Relaxed structures: P42/ncm AuBr(001) on F-43m AlSb(100)

2 cells of AuBr(001) on 2 of AlSb(100), with [1-10] along [001]; the film is strained by +4.2% and +4.2% in the plane and −4.5% along its normal. The learned potential PET-MAD placed the film on the substrate, for up to three pairs of terminations. DFT then relaxed up to 6 Å on each side of the interface, with the rest of the substrate held and the rest of the film rigid, and the same atoms of each slab alone.

The interface (16 Al, 12 Au, 12 Br and 16 Sb atoms), relaxed in r2SCAN+rVV10:
56
Lattice="4.3594 4.3594 0 -4.3594 4.3594 0 0 0 53.76" pbc="T T F"
Sb -1.899 4.371 6.961
Sb 1.915 4.372 6.956
Al 0.007 0.039 7.694
Al -2.176 2.189 8.542
Al -2.163 6.553 8.541
Sb 0.01 2.143 10.133
Sb 0.01 6.577 10.139
Al 0 0 11.672
Al 0 4.359 11.672
Sb -2.18 4.359 13.213
Sb 2.18 4.359 13.213
Al -2.18 2.18 14.754
Al 2.18 2.18 14.754
Sb 0 2.18 16.296
Sb 0 6.539 16.296
Al 0 0 17.837
Al 0 4.359 17.837
Sb -2.18 4.359 19.378
Sb 2.18 4.359 19.378
Al -2.18 2.18 20.919
Al 2.18 2.18 20.919
Sb 0 2.18 22.461
Sb 0 6.539 22.461
Al 0 0 24.002
Al 0 4.359 24.002
Sb -2.236 4.328 25.544
Sb 2.251 4.337 25.552
Al -2.21 6.503 27.104
Al 2.136 6.511 27.121
Sb -0.014 2.853 28.529
Sb -0.028 5.768 28.563
Br 3.145 4.314 29.769
Al 0.96 4.303 30.636
Br -2.578 4.162 31.094
Au 0.345 3.229 32.76
Au 2.069 5.135 32.824
Au 0.423 7.581 32.928
Au -1.764 5.505 32.962
Br -0.838 1.91 34.536
Br -0.777 6.657 34.878
Br -2.969 4.324 36.843
Br 1.391 4.324 36.843
Au 0.305 1.063 38.75
Au 0.305 5.423 38.75
Au -1.878 3.242 38.756
Au 2.482 3.242 38.756
Br -0.788 2.148 40.661
Br -0.788 6.508 40.661
Br -2.967 4.33 42.85
Br 1.393 4.33 42.85
Au 0.302 3.229 44.756
Au -1.871 5.415 44.757
Au 2.488 5.415 44.757
Au 0.302 7.589 44.756
Br -0.779 2.139 46.678
Br -0.779 6.498 46.678

The strained slab of P42/ncm AuBr(001) alone (12 Au and 12 Br atoms), relaxed in r2SCAN+rVV10:
24
Lattice="4.3594 4.3594 0 -4.3594 4.3594 0 0 0 30.24" pbc="T T F"
Br -2.815 4.091 7.197
Br 1.545 4.091 7.198
Au 0.455 3.007 9.121
Au -1.737 5.181 9.122
Au 2.623 5.182 9.12
Au 0.454 7.368 9.12
Br -0.646 1.923 11.025
Br -0.645 6.283 11.024
Br -2.823 4.099 13.209
Br 1.536 4.099 13.209
Au 0.45 0.839 15.115
Au -1.733 3.018 15.122
Au 2.627 3.018 15.122
Au 0.45 5.198 15.115
Br -0.642 1.923 17.027
Br -0.642 6.283 17.027
Br -2.822 4.105 19.216
Br 1.538 4.105 19.216
Au 0.447 3.004 21.121
Au -1.726 5.19 21.123
Au 2.633 5.19 21.123
Au 0.447 7.364 21.121
Br -0.634 1.914 23.044
Br -0.634 6.273 23.044

The interface (16 Al, 12 Au, 12 Br and 16 Sb atoms), relaxed in r2SCAN+rVV10:
56
Lattice="4.3594 4.3594 0 -4.3594 4.3594 0 0 0 57.6" pbc="T T F"
Sb 2.084 4.363 7.099
Al 2.192 2.814 9.113
Al 2.196 5.917 9.107
Sb 0.013 2.181 10.508
Sb 0.017 6.556 10.502
Al -4.339 4.366 12.065
Al -0.022 4.369 12.053
Sb -2.18 4.359 13.593
Sb 2.18 4.359 13.593
Al -2.18 2.18 15.134
Al 2.18 2.18 15.134
Sb 0 2.18 16.675
Sb 0 6.539 16.675
Al 0 0 18.217
Al 0 4.359 18.217
Sb -2.18 4.359 19.758
Sb 2.18 4.359 19.758
Al -2.18 2.18 21.299
Al 2.18 2.18 21.299
Sb 0 2.18 22.841
Sb 0 6.539 22.841
Al 0 0 24.382
Al 0 4.359 24.382
Sb -2.18 4.359 25.923
Sb 2.18 4.359 25.923
Al 2.182 2.194 27.453
Al 2.176 6.523 27.465
Sb 0.009 2.183 29.007
Sb -0.011 6.543 29.019
Al -3.711 4.367 30.406
Al -0.654 4.355 30.403
Sb -2.181 4.255 32.417
Br 0.014 2.075 34.708
Br 0.012 6.436 34.669
Au 1.095 3.157 36.63
Au -1.079 5.352 36.586
Au 3.287 5.357 36.629
Au 1.104 7.52 36.586
Br -2.167 4.257 38.499
Br 2.192 4.256 38.527
Br 0.015 2.073 40.616
Br 0.015 6.433 40.616
Au -1.071 3.172 42.522
Au -3.254 5.351 42.529
Au 1.106 5.351 42.529
Au -1.071 7.532 42.522
Br -2.164 4.257 44.433
Br 2.196 4.257 44.433
Br 0.017 2.079 46.623
Br 0.016 6.439 46.623
Au 1.112 3.164 48.529
Au -1.075 5.338 48.528
Au 3.285 5.338 48.528
Au 1.112 7.523 48.529
Br -2.155 4.247 50.45
Br 2.204 4.247 50.45
